Relaxed point defects in Bi2MgO4 (C2/m)

Each is one defect in a periodic cell, named by the atoms that it adds and removes. Nearby atoms may have rearranged, and its site needn't be the most stable one. Unless it was free, the lattice is the bulk crystal's, which may come from another functional.

Mn in place of one Bi atom (Bi15Mg8MnO32, charge +1, atomic moments summing to 2.9 μB), loosely relaxed in HSE06:
56
Lattice="-4.5995 6.73 -4.8739 -4.5995 -6.73 -4.8739 -8.3747 0 4.7161" pbc="T T T"
O -11.54 -0.008 -7.576
O -8.82 -1.378 -6.916
O -8.822 1.371 -6.913
O -7.107 -3.375 -5.896
O -6.779 0.001 -5.907
O -7.107 3.375 -5.901
Bi -9.205 -3.189 -5.715
Mn -8.523 -0.002 -5.689
Bi -9.204 3.19 -5.711
O -8.472 -1.344 -4.267
O -8.473 1.339 -4.269
Bi -12.891 -0.004 -4.169
Bi -6.523 -5.09 -4.018
O -8.642 -4.964 -3.96
O -15.032 -0.005 -4.032
O -8.642 4.937 -3.975
Bi -6.524 5.078 -4.022
Bi -6.247 -1.711 -3.901
Bi -6.248 1.703 -3.902
O -13.184 -1.698 -2.76
O -13.187 1.691 -2.757
O -6.84 -3.343 -2.664
O -6.835 3.338 -2.662
Mg -15.206 -1.7 -2.607
Mg -8.796 0 -2.616
O -6.706 -0.002 -2.624
Mg -15.208 1.691 -2.606
Mg -2.373 -1.713 -2.465
O -10.842 0.003 -2.462
Mg -2.372 1.704 -2.459
Mg -8.829 -3.515 -2.389
O -10.867 -3.419 -2.416
O -10.863 3.421 -2.413
Mg -8.825 3.523 -2.388
O -4.418 -1.719 -2.284
O -4.418 1.719 -2.285
O -9.035 -1.713 -1.248
O -9.033 1.715 -1.243
O -9.071 -5.09 -1.085
Bi -11.156 -1.673 -1.105
Bi -11.156 1.682 -1.102
O -9.067 5.103 -1.09
Bi -11.213 -5.051 -0.975
O -2.591 0.003 -0.979
Bi -11.208 5.06 -0.975
Bi -4.741 0 -0.938
Bi -8.313 -3.347 0.805
O -10.5 -0.007 0.834
Bi -8.365 -0.005 0.805
Bi -8.311 3.335 0.803
O -10.472 -3.402 0.85
O -10.468 3.391 0.851
O -8.701 -1.679 2.155
O -8.701 1.671 2.153
Mg -4.31 0.017 2.374
O -6.327 0.003 2.498

Mn in place of one Bi atom (Bi15Mg8MnO32, atomic moments summing to 3.8 μB), loosely relaxed in HSE06:
56
Lattice="-4.5995 6.73 -4.8739 -4.5995 -6.73 -4.8739 -8.3747 0 4.7161" pbc="T T T"
O -11.52 -0.004 -7.508
O -8.854 -1.428 -6.971
O -8.852 1.429 -6.964
O -7.108 -3.343 -5.887
O -7.108 3.353 -5.886
Bi -9.234 -3.211 -5.787
O -6.639 0.004 -5.828
Bi -9.233 3.218 -5.783
Mn -8.677 0 -5.676
O -8.536 -1.382 -4.234
Bi -12.871 -0.005 -4.17
O -8.535 1.384 -4.231
Bi -6.512 -5.086 -3.961
Bi -6.329 -1.684 -4.019
O -15.016 -0.008 -4.019
Bi -6.328 1.677 -4.02
Bi -6.511 5.075 -3.963
O -8.64 -5.007 -3.943
O -8.64 4.994 -3.947
O -13.165 -1.703 -2.775
O -13.165 1.695 -2.774
O -6.847 -3.356 -2.657
O -6.714 -0.002 -2.67
O -6.844 3.354 -2.654
Mg -8.797 -0.001 -2.615
Mg -15.194 1.62 -2.551
Mg -15.193 -1.622 -2.55
Mg -8.833 -3.51 -2.422
O -10.866 -3.421 -2.396
Mg -2.348 -1.717 -2.433
O -10.846 0.001 -2.446
Mg -2.347 1.714 -2.43
O -10.864 3.418 -2.395
Mg -8.831 3.508 -2.422
O -4.373 -1.724 -2.303
O -4.372 1.728 -2.305
O -9.038 -1.712 -1.227
O -9.035 1.71 -1.223
O -9.063 -5.085 -1.074
Bi -11.16 -1.675 -1.084
Bi -11.158 1.678 -1.082
O -9.061 5.088 -1.078
Bi -11.199 -5.048 -0.95
Bi -4.716 0.004 -0.986
O -2.569 0.006 -1.009
Bi -11.196 5.051 -0.949
Bi -8.311 -3.349 0.785
O -10.481 -0.01 0.818
Bi -8.35 -0.007 0.802
Bi -8.309 3.336 0.785
O -10.456 3.39 0.85
O -10.459 -3.406 0.852
O -8.688 -1.682 2.15
O -8.688 1.672 2.147
Mg -4.308 0 2.341
O -6.322 -0.001 2.526

Mn in place of one Bi atom (Bi15Mg8MnO32, charge -1, atomic moments summing to 4.7 μB), relaxed in HSE06:
56
Lattice="-4.5995 6.73 -4.8739 -4.5995 -6.73 -4.8739 -8.3747 0 4.7161" pbc="T T T"
O -11.395 -0.004 -7.392
Mg -6.889 -1.654 -7.284
Mg -6.887 1.661 -7.293
O -8.939 1.662 -7.16
O -8.944 -1.646 -7.142
O -7.098 -3.33 -5.895
O -7.1 3.338 -5.889
Bi -9.244 -3.288 -5.821
Mn -8.903 0.013 -5.842
O -6.841 -0.002 -5.845
Bi -9.248 3.295 -5.829
Bi -12.907 -0.004 -4.117
O -8.6 1.567 -4.079
Bi -6.438 1.66 -4.061
Bi -6.43 -1.683 -4.049
O -8.591 -1.635 -4.037
O -15.053 -0.006 -4.023
O -8.555 -5.069 -3.894
Bi -6.402 -5.079 -3.866
O -8.56 5.061 -3.891
Bi -6.411 5.061 -3.87
O -13.223 -1.703 -2.763
O -13.221 1.697 -2.763
O -6.773 -0.007 -2.676
O -6.795 -3.367 -2.602
Mg -8.826 -0.007 -2.632
O -6.814 3.347 -2.616
Mg -8.815 -3.391 -2.532
Mg -8.822 3.413 -2.516
O -10.847 -3.377 -2.395
Mg -2.295 -1.7 -2.388
O -10.863 -0.002 -2.41
Mg -2.295 1.703 -2.387
O -10.849 3.384 -2.392
O -4.319 -1.691 -2.312
O -4.317 1.693 -2.312
O -9.034 1.689 -1.153
O -9.044 -5.036 -1.073
O -9.035 -1.68 -1.14
O -9.046 5.048 -1.072
Bi -11.177 -5.038 -1.003
Bi -11.163 -1.676 -1.022
Bi -4.623 0.005 -0.959
O -2.494 0.001 -1.031
Bi -11.159 1.682 -1.025
Bi -11.181 5.049 -1
Bi -8.318 -3.364 0.748
Bi -8.332 -0.006 0.741
O -10.453 -3.364 0.835
O -10.459 -0.007 0.804
O -10.455 3.351 0.831
Bi -8.319 3.355 0.752
O -8.643 -1.676 2.122
O -8.644 1.671 2.122
Mg -4.222 0.003 2.349
O -6.249 0.002 2.509

Mn in place of one Bi atom (Bi15Mg8MnO32, charge -2, atomic moments summing to 4.2 μB), relaxed in HSE06:
56
Lattice="-4.5995 6.73 -4.8739 -4.5995 -6.73 -4.8739 -8.3747 0 4.7161" pbc="T T T"
O -11.386 -0.012 -7.396
Mg -6.894 -1.648 -7.286
Mg -6.897 1.664 -7.3
O -8.944 1.653 -7.17
O -8.944 -1.644 -7.132
O -7.096 -3.327 -5.889
O -6.858 0.002 -5.863
O -7.092 3.338 -5.889
Bi -9.246 -3.29 -5.813
Mn -8.924 0.016 -5.834
Bi -9.266 3.293 -5.826
Bi -12.898 -0.001 -4.128
O -8.607 1.556 -4.093
Bi -6.434 1.665 -4.066
Bi -6.422 -1.685 -4.041
O -8.592 -1.635 -4.035
O -15.074 -0.009 -4.041
O -8.569 -5.072 -3.888
Bi -6.379 -5.089 -3.867
O -8.568 5.06 -3.902
Bi -6.393 5.058 -3.887
O -13.232 -1.712 -2.753
O -13.235 1.693 -2.763
O -6.771 -0.004 -2.674
O -6.787 -3.349 -2.595
Mg -8.823 -0.008 -2.63
O -6.818 3.33 -2.62
Mg -8.803 -3.402 -2.524
Mg -8.823 3.422 -2.519
O -10.832 -3.362 -2.399
Mg -2.295 -1.701 -2.388
O -10.856 0.002 -2.423
Mg -2.294 1.7 -2.384
O -10.85 3.373 -2.416
O -4.319 -1.688 -2.313
O -4.315 1.697 -2.307
O -9.03 1.696 -1.162
O -9.011 -5.037 -1.057
O -9.022 -1.672 -1.132
O -9.032 5.043 -1.073
Bi -11.187 -5.044 -0.996
Bi -11.162 -1.683 -1.026
Bi -4.639 0.001 -0.951
O -2.495 -0.002 -1.013
Bi -11.161 1.687 -1.042
Bi -11.198 5.062 -1.005
Bi -8.302 -3.37 0.746
O -10.474 -3.358 0.821
O -10.464 -0.003 0.823
Bi -8.325 -0.008 0.758
O -10.464 3.345 0.841
Bi -8.322 3.362 0.759
O -8.644 -1.663 2.139
O -8.641 1.681 2.144
Mg -4.213 0.003 2.349
O -6.238 -0.007 2.496
